Relaxed structures from a DFT study of interstitial He at the intrinsic stacking fault on (111) in GaP (F-43m)

They can include metastable forms, forms that only their symmetry keeps from distorting, and reference structures, such as a clean host or a free molecule. Many lattices were held, and may come from another functional. Learned potentials proposed many of the starting structures, and made any amorphous part.

A periodic cell with the fault and a point defect at one site (96 Ga, 1 He and 96 P atoms), relaxed in r2SCAN:
193
Lattice="11.5961 -6.695 0 0 13.3901 0 0 0 25.2799" pbc="T T T"
P 1.932 3.347 2.35
P -0.001 6.694 2.35
P 5.797 -3.347 2.351
P 9.663 -3.348 2.35
P -0.001 -0.001 2.351
P 3.864 0 2.35
P 7.729 0 2.35
P 5.796 3.347 2.351
P 9.662 3.347 2.35
P 3.865 6.695 2.35
P 7.729 6.695 2.35
P 1.932 10.042 2.351
Ga 7.73 -4.463 3.138
Ga 1.932 -1.116 3.14
Ga 5.797 -1.115 3.14
Ga 9.663 -1.116 3.138
Ga 0 2.231 3.14
Ga 3.864 2.231 3.14
Ga 7.729 2.231 3.139
Ga 1.932 5.579 3.139
Ga 5.797 5.578 3.14
Ga 9.662 5.579 3.139
Ga -0.001 8.926 3.137
Ga 3.865 8.927 3.139
P 7.73 -4.463 5.504
P 1.932 -1.115 5.507
P 5.798 -1.115 5.508
P 9.664 -1.115 5.505
P 0 2.232 5.507
P 3.865 2.232 5.508
P 7.73 2.232 5.507
P 1.933 5.579 5.506
P 5.797 5.579 5.507
P 9.663 5.579 5.506
P 0 8.927 5.504
P 3.866 8.927 5.506
Ga 9.663 -5.578 6.293
Ga 3.865 -2.231 6.295
Ga 7.732 -2.232 6.292
Ga 1.933 1.116 6.298
Ga 5.798 1.116 6.297
Ga 9.664 1.117 6.292
Ga 0 4.463 6.295
Ga 3.865 4.463 6.297
Ga 7.731 4.464 6.296
Ga 1.932 7.812 6.292
Ga 5.799 7.811 6.293
Ga 0 11.158 6.293
P 9.662 -5.577 8.658
P 3.866 -2.232 8.662
P 7.732 -2.233 8.658
P 1.934 1.116 8.664
P 5.798 1.117 8.664
P 9.666 1.118 8.658
P 0.001 4.464 8.661
P 3.866 4.463 8.664
P 7.731 4.464 8.662
P 1.931 7.813 8.657
P 5.8 7.813 8.658
P 0 11.157 8.658
Ga 7.734 -0.001 9.446
Ga 3.866 6.699 9.445
Ga 11.594 6.694 9.445
Ga 5.799 -3.346 9.453
Ga 9.665 -3.347 9.455
Ga 3.866 -0.002 9.461
Ga 1.932 3.349 9.461
Ga 5.8 3.349 9.461
Ga 9.664 3.348 9.455
Ga 0.001 6.696 9.453
Ga 7.731 6.696 9.455
Ga 1.933 10.043 9.455
P 9.666 -3.351 11.832
P 5.8 -3.343 11.831
P 3.866 0.001 11.838
P 7.753 -0.013 11.821
P 1.933 3.348 11.838
P 5.797 3.348 11.837
P 9.661 3.344 11.832
P 0.004 6.695 11.831
P 3.864 6.722 11.821
P 7.726 6.695 11.832
P 11.574 6.683 11.821
P 1.93 10.047 11.832
Ga 3.865 -2.23 12.627
Ga 7.735 -2.238 12.631
Ga 1.896 1.095 12.62
Ga 5.835 1.095 12.62
Ga 9.67 1.115 12.631
Ga 0.001 4.463 12.627
Ga 3.865 4.507 12.62
Ga 7.728 4.463 12.627
Ga 11.591 4.458 12.631
Ga 1.928 7.819 12.631
Ga 5.8 7.819 12.63
Ga 9.656 7.81 12.631
He 3.868 2.233 13.718
P 3.865 -2.233 15.005
P 7.734 -2.235 15.007
P 11.594 -2.23 15.005
P 1.903 1.099 15.012
P 5.828 1.1 15.013
P 9.668 1.113 15.008
P 3.865 4.498 15.012
P 7.731 4.464 15.005
P 11.591 4.46 15.008
P 1.931 7.816 15.008
P 5.798 7.817 15.007
P 9.658 7.809 15.008
Ga 9.665 -3.35 15.797
Ga 5.799 -3.344 15.799
Ga 3.865 0.001 15.789
Ga 7.746 -0.009 15.811
Ga 1.932 3.348 15.789
Ga 5.798 3.348 15.791
Ga 9.661 3.344 15.797
Ga 0.003 6.695 15.8
Ga 3.865 6.714 15.811
Ga 7.726 6.695 15.797
Ga 11.579 6.686 15.81
Ga 1.931 10.046 15.797
P 5.797 -3.346 18.165
P 9.663 -3.348 18.164
P 3.864 0 18.158
P 7.735 -0.003 18.173
P 1.931 3.347 18.158
P 5.796 3.347 18.159
P 9.661 3.346 18.163
P 0 6.695 18.165
P 3.864 6.701 18.173
P 7.728 6.694 18.163
P 11.59 6.692 18.172
P 1.931 10.044 18.163
Ga 3.864 2.232 18.948
Ga 7.73 -4.464 18.952
Ga 1.932 -1.115 18.952
Ga 5.796 -1.115 18.953
Ga 9.667 -1.119 18.958
Ga 0 2.232 18.952
Ga 7.728 2.232 18.952
Ga 1.932 5.578 18.952
Ga 5.797 5.578 18.953
Ga 9.658 5.576 18.957
Ga -0.001 8.927 18.953
Ga 3.864 8.931 18.957
P 11.594 -4.464 21.319
P 5.795 -1.117 21.32
P 9.663 -1.118 21.323
P 3.863 2.231 21.316
P 7.728 2.231 21.319
P 11.594 2.231 21.319
P 1.93 5.578 21.319
P 5.796 5.578 21.32
P 9.659 5.577 21.322
P 3.863 8.928 21.323
P 7.728 8.926 21.319
P 1.93 12.274 21.319
Ga 3.862 -2.23 22.111
Ga 7.728 -2.232 22.108
Ga 1.931 1.115 22.107
Ga 5.795 1.115 22.107
Ga 9.661 1.115 22.108
Ga 0 4.461 22.111
Ga 3.863 4.462 22.107
Ga 7.727 4.462 22.111
Ga 11.594 4.462 22.108
Ga 1.931 7.81 22.108
Ga 5.796 7.81 22.108
Ga 9.661 7.81 22.108
P 9.663 -5.579 24.474
P 7.729 -2.233 24.475
P 1.931 1.115 24.474
P 5.796 1.115 24.474
P 9.661 1.115 24.475
P 0 4.462 24.476
P 3.865 4.463 24.474
P 7.729 4.463 24.477
P 11.595 4.463 24.475
P 1.932 7.81 24.475
P 5.797 7.81 24.475
P 3.864 11.158 24.477
Ga 5.797 -3.348 25.265
Ga 9.662 -3.348 25.263
Ga -0.001 -0.001 25.264
Ga 3.863 0 25.264
Ga 7.729 -0.001 25.263
Ga 11.595 0 25.262
Ga 1.933 3.346 25.263
Ga 5.796 3.346 25.263
Ga 9.662 3.347 25.264
Ga 3.865 6.694 25.263
Ga 7.73 6.695 25.264
Ga 1.931 10.042 25.264

A periodic cell with the fault and a point defect at one site (96 Ga, 1 He and 96 P atoms), relaxed in r2SCAN:
193
Lattice="11.5961 -6.695 0 0 13.3901 0 0 0 25.2799" pbc="T T T"
Ga 1.932 3.348 0.034
P 7.729 6.694 2.35
P 1.931 10.043 2.35
P 5.796 -3.348 2.351
P 9.66 -3.348 2.353
P 3.865 -0.002 2.351
P 7.729 0.001 2.35
P 11.594 0.002 2.352
P 1.93 3.347 2.384
P 5.797 3.346 2.355
P 9.661 3.347 2.352
P 3.864 6.697 2.353
P 11.594 6.693 2.352
Ga 11.586 -4.469 3.148
Ga 5.797 -1.116 3.14
Ga 9.662 -1.116 3.14
Ga 3.87 2.226 3.149
Ga 7.73 2.231 3.143
Ga 11.595 2.233 3.141
Ga 1.931 5.588 3.149
Ga 5.796 5.579 3.141
Ga 9.661 5.579 3.141
Ga 3.863 8.928 3.141
Ga 7.727 8.925 3.14
Ga 1.931 12.274 3.14
P 11.592 -4.466 5.513
P 5.796 -1.116 5.507
P 9.661 -1.116 5.507
P 3.865 2.23 5.513
P 7.728 2.231 5.51
P 11.594 2.23 5.508
P 1.929 5.581 5.513
P 5.796 5.578 5.508
P 9.661 5.578 5.508
P 3.862 8.926 5.508
P 7.727 8.926 5.508
P 1.93 12.273 5.507
Ga 7.728 -2.232 6.295
Ga 11.592 -2.233 6.297
Ga 1.93 1.114 6.297
Ga 5.797 1.114 6.299
Ga 9.661 1.115 6.296
Ga 3.863 4.463 6.298
Ga 7.729 4.463 6.297
Ga 11.593 4.462 6.296
Ga 1.93 7.813 6.3
Ga 5.795 7.81 6.296
Ga 9.658 7.809 6.298
Ga 3.863 11.158 6.296
P 7.729 -2.232 8.66
P 11.595 -2.232 8.662
P 1.931 1.114 8.663
P 5.795 1.115 8.664
P 9.661 1.115 8.662
P 3.863 4.463 8.663
P 7.729 4.463 8.662
P 11.594 4.462 8.662
P 1.931 7.81 8.664
P 5.796 7.81 8.661
P 9.661 7.81 8.663
P 3.863 11.157 8.662
Ga 5.797 -3.348 9.454
Ga 9.661 -3.348 9.454
Ga 3.863 -0.001 9.456
Ga 7.729 -0.001 9.455
Ga 11.594 -0.001 9.455
Ga 1.931 3.346 9.456
Ga 5.796 3.348 9.456
Ga 9.661 3.347 9.455
Ga 3.864 6.695 9.456
Ga 7.729 6.695 9.456
Ga 11.594 6.693 9.455
Ga 1.931 10.042 9.456
P 5.798 -3.348 11.831
P 9.663 -3.348 11.831
P 0 -0.001 11.832
P 3.864 -0.001 11.833
P 7.729 -0.001 11.831
P 1.932 3.347 11.833
P 5.797 3.348 11.832
P 9.662 3.347 11.832
P -0.001 6.694 11.832
P 3.865 6.694 11.833
P 7.73 6.694 11.832
P 1.931 10.041 11.832
Ga 9.663 -5.58 12.625
Ga 7.73 -2.232 12.626
Ga 1.932 1.115 12.629
Ga 5.797 1.116 12.627
Ga 9.662 1.115 12.627
Ga -0.001 4.463 12.628
Ga 3.865 4.462 12.629
Ga 7.73 4.463 12.628
Ga 1.932 7.809 12.627
Ga 5.797 7.811 12.627
Ga -0.001 11.157 12.628
Ga 3.865 11.157 12.627
P 9.667 -5.578 15.001
P 3.868 -2.232 15.003
P 7.731 -2.231 15.003
P 1.934 1.116 15.005
P 5.798 1.118 15.002
P 9.665 1.116 15.004
P 0.003 4.464 15.005
P 3.868 4.463 15.005
P 7.733 4.464 15.004
P 1.935 7.809 15.003
P 5.801 7.812 15.004
P 0.002 11.158 15.004
Ga 5.8 -3.347 15.796
Ga 9.665 -3.346 15.792
Ga 0.002 0 15.795
Ga 3.867 -0.001 15.792
Ga 7.731 0.002 15.79
Ga 1.935 3.348 15.797
Ga 5.801 3.349 15.795
Ga 9.666 3.348 15.794
Ga 0.002 6.695 15.795
Ga 3.869 6.695 15.793
Ga 7.736 6.697 15.791
Ga 1.935 10.04 15.791
P 5.801 -3.346 18.161
P 9.666 -3.345 18.157
P 0.003 0 18.159
P 3.867 -0.001 18.158
P 7.729 0.005 18.156
P 1.935 3.348 18.163
P 5.802 3.35 18.16
P 9.667 3.349 18.16
P 0.001 6.696 18.16
P 3.87 6.696 18.158
P 7.739 6.699 18.156
P 1.936 10.038 18.156
Ga 7.735 -4.46 18.948
Ga 5.8 -1.115 18.948
Ga 9.661 -1.112 18.939
Ga 0 2.232 18.949
Ga 3.871 2.231 18.949
Ga 7.734 2.235 18.949
Ga 1.936 5.583 18.95
Ga 5.807 5.584 18.94
Ga 9.668 5.58 18.95
Ga 0.002 8.927 18.949
Ga 3.87 8.927 18.949
Ga 1.936 12.27 18.94
P 7.735 -4.458 21.316
P 11.591 -4.467 21.311
P 5.795 -1.114 21.316
P 9.639 -1.1 21.307
P 3.874 2.229 21.312
P 7.732 2.236 21.317
P 1.933 5.588 21.313
P 5.825 5.595 21.307
P 9.669 5.58 21.317
P 0 8.925 21.317
P 3.87 8.924 21.316
P 1.934 12.246 21.307
Ga 9.665 -5.578 22.104
Ga 7.722 -2.23 22.109
Ga 11.556 -2.209 22.091
Ga 1.935 1.072 22.091
Ga 5.8 1.117 22.105
Ga 9.661 1.125 22.109
Ga 3.905 4.488 22.092
Ga 7.742 4.465 22.11
Ga 11.593 4.456 22.109
Ga 1.935 7.813 22.104
Ga 5.805 7.82 22.108
Ga 3.872 11.151 22.108
He 1.935 3.35 22.896
P 9.666 -5.578 24.474
P 7.729 -2.231 24.475
P 11.588 -2.228 24.481
P 1.932 1.108 24.48
P 5.794 1.118 24.474
P 9.66 1.118 24.476
P 3.872 4.467 24.482
P 7.732 4.464 24.476
P 1.932 7.808 24.473
P 5.8 7.812 24.475
P -0.001 11.155 24.475
P 3.865 11.155 24.474
Ga 5.798 -3.348 25.264
Ga 9.661 -3.345 25.265
Ga 3.863 -0.004 25.264
Ga 7.726 0.002 25.262
Ga 11.592 0.001 25.264
Ga 9.662 3.348 25.265
Ga 5.799 3.35 25.267
Ga 3.868 6.696 25.266
Ga 7.733 6.697 25.262
Ga 1.932 10.038 25.262
Ga 0.002 13.386 25.264

A periodic cell with the fault and a point defect at one site (96 Ga, 1 He and 96 P atoms), relaxed in r2SCAN:
193
Lattice="11.5961 -6.695 0 0 13.3901 0 0 0 25.2799" pbc="T T T"
He 1.936 1.117 1.56
P 11.594 0.007 2.35
P 9.658 3.34 2.35
P 9.661 -3.347 2.351
P 3.906 -0.024 2.368
P 7.739 -0.003 2.35
P 5.801 3.348 2.352
P 1.934 3.393 2.368
P 3.868 6.702 2.35
P 7.724 6.691 2.35
P 11.557 6.671 2.367
P 1.933 10.038 2.351
P 5.804 10.036 2.351
Ga 11.589 -4.46 3.147
Ga 9.669 -1.117 3.141
Ga 3.873 2.234 3.147
Ga 7.729 2.225 3.141
Ga 11.593 2.234 3.14
Ga 5.793 5.579 3.141
Ga 3.869 8.929 3.141
Ga 7.733 8.92 3.141
Ga 1.934 12.264 3.146
Ga 5.825 -1.132 3.152
Ga 1.933 5.609 3.152
Ga 9.638 5.563 3.151
P 7.731 -4.464 5.508
P 11.594 -4.463 5.513
P 5.804 -1.118 5.516
P 9.665 -1.116 5.509
P 3.868 2.232 5.513
P 7.731 2.231 5.508
P 1.932 5.587 5.516
P 5.796 5.579 5.508
P 9.658 5.576 5.515
P 0 8.928 5.508
P 3.866 8.928 5.509
P 1.933 12.272 5.512
Ga 3.868 -2.232 6.299
Ga 7.735 -2.234 6.301
Ga 1.933 1.116 6.297
Ga 5.8 1.115 6.3
Ga 9.664 1.116 6.297
Ga 0.001 4.465 6.299
Ga 3.864 4.465 6.299
Ga 7.727 4.461 6.301
Ga 11.595 4.463 6.299
Ga 1.933 7.817 6.302
Ga 5.798 7.811 6.297
Ga 9.661 7.81 6.299
P 9.662 -5.578 8.664
P 3.866 -2.23 8.664
P 7.732 -2.231 8.666
P 1.932 1.118 8.663
P 5.797 1.117 8.665
P 9.663 1.117 8.662
P 0 4.465 8.664
P 3.865 4.466 8.665
P 7.728 4.464 8.666
P 1.932 7.815 8.666
P 5.797 7.812 8.662
P -0.001 11.16 8.664
Ga 5.798 -3.347 9.457
Ga 9.664 -3.346 9.458
Ga -0.001 0.002 9.456
Ga 3.864 0.002 9.457
Ga 7.731 0.002 9.457
Ga 1.932 3.349 9.458
Ga 5.796 3.348 9.459
Ga 9.662 3.349 9.457
Ga 0 6.697 9.457
Ga 3.865 6.698 9.458
Ga 7.73 6.697 9.457
Ga 1.933 10.046 9.459
P 11.594 -6.695 11.833
P 5.796 -3.347 11.834
P 9.662 -3.347 11.834
P 3.863 0.001 11.834
P 7.729 0.001 11.833
P 11.594 0.001 11.833
P 1.931 3.348 11.834
P 5.796 3.348 11.835
P 9.662 3.348 11.834
P 3.864 6.695 11.834
P 7.729 6.696 11.833
P 1.931 10.043 11.835
Ga 3.863 -2.231 12.63
Ga 7.728 -2.231 12.629
Ga 11.594 -2.231 12.629
Ga 1.93 1.116 12.63
Ga 5.796 1.116 12.629
Ga 9.661 1.116 12.63
Ga 3.863 4.464 12.63
Ga 7.729 4.464 12.629
Ga 11.594 4.464 12.629
Ga 1.93 7.811 12.628
Ga 5.796 7.812 12.63
Ga 9.661 7.811 12.629
P 9.662 -5.578 15.005
P 3.864 -2.231 15.006
P 7.728 -2.231 15.005
P 11.594 -2.231 15.005
P 1.93 1.117 15.007
P 5.796 1.117 15.005
P 9.662 1.117 15.006
P 3.864 4.464 15.007
P 7.73 4.464 15.005
P 11.594 4.464 15.005
P 1.931 7.81 15.004
P 5.796 7.812 15.006
Ga 11.594 -6.695 15.797
Ga 5.796 -3.347 15.798
Ga 9.661 -3.346 15.793
Ga 3.864 0.001 15.795
Ga 7.729 0.001 15.795
Ga 11.594 0 15.797
Ga 1.931 3.349 15.796
Ga 5.798 3.349 15.796
Ga 9.662 3.349 15.796
Ga 3.864 6.696 15.797
Ga 7.729 6.697 15.795
Ga 1.931 10.042 15.793
P 11.595 -6.695 18.162
P 5.796 -3.346 18.163
P 9.659 -3.345 18.158
P 3.864 0.001 18.16
P 7.728 0.001 18.161
P 11.594 0 18.162
P 1.931 3.349 18.161
P 9.662 3.348 18.162
P 5.799 3.35 18.16
P 3.864 6.695 18.162
P 7.73 6.696 18.16
P 1.931 10.039 18.158
Ga 7.729 -4.462 18.95
Ga 11.591 -4.46 18.944
Ga 9.661 -1.115 18.95
Ga 3.867 2.235 18.944
Ga 7.73 2.233 18.95
Ga 11.595 2.231 18.95
Ga 5.798 5.581 18.95
Ga 1.932 12.27 18.944
Ga 5.796 -1.114 18.951
Ga 1.931 5.58 18.951
Ga 9.662 5.58 18.95
Ga 3.864 8.927 18.95
P 7.73 -4.463 21.316
P 11.591 -4.461 21.308
P 5.798 -1.116 21.318
P 9.661 -1.115 21.316
P 3.87 2.235 21.309
P 7.731 2.232 21.317
P 11.595 2.23 21.316
P 1.932 5.58 21.318
P 5.799 5.58 21.317
P 9.663 5.579 21.317
P 3.865 8.926 21.317
P 1.932 12.268 21.308
Ga 9.662 -5.579 22.104
Ga 3.865 -2.233 22.105
Ga 7.731 -2.231 22.107
Ga 11.595 -2.231 22.104
Ga 1.933 1.116 22.071
Ga 5.799 1.116 22.105
Ga 9.662 1.116 22.107
Ga 3.866 4.465 22.104
Ga 7.731 4.464 22.107
Ga 1.932 7.811 22.106
Ga 5.798 7.811 22.107
Ga -0.001 11.156 22.104
P 1.933 1.115 24.423
P 7.732 -2.234 24.474
P 11.594 -2.229 24.471
P 5.802 1.115 24.472
P 9.662 1.115 24.474
P 3.867 4.466 24.471
P 7.73 4.461 24.474
P 11.595 4.458 24.471
P 1.933 7.811 24.473
P 5.798 7.809 24.474
P 9.661 7.81 24.471
P 3.868 11.154 24.472
Ga 9.665 -3.349 25.263
Ga 3.873 -0.005 25.258
Ga 7.732 -0.003 25.263
Ga 5.797 3.346 25.263
Ga 9.662 3.345 25.262
Ga 1.932 3.355 25.256
Ga 0 6.697 25.262
Ga 3.866 6.696 25.263
Ga 7.73 6.693 25.262
Ga 11.59 6.689 25.256
Ga 1.933 10.042 25.263
Ga 5.801 10.04 25.263
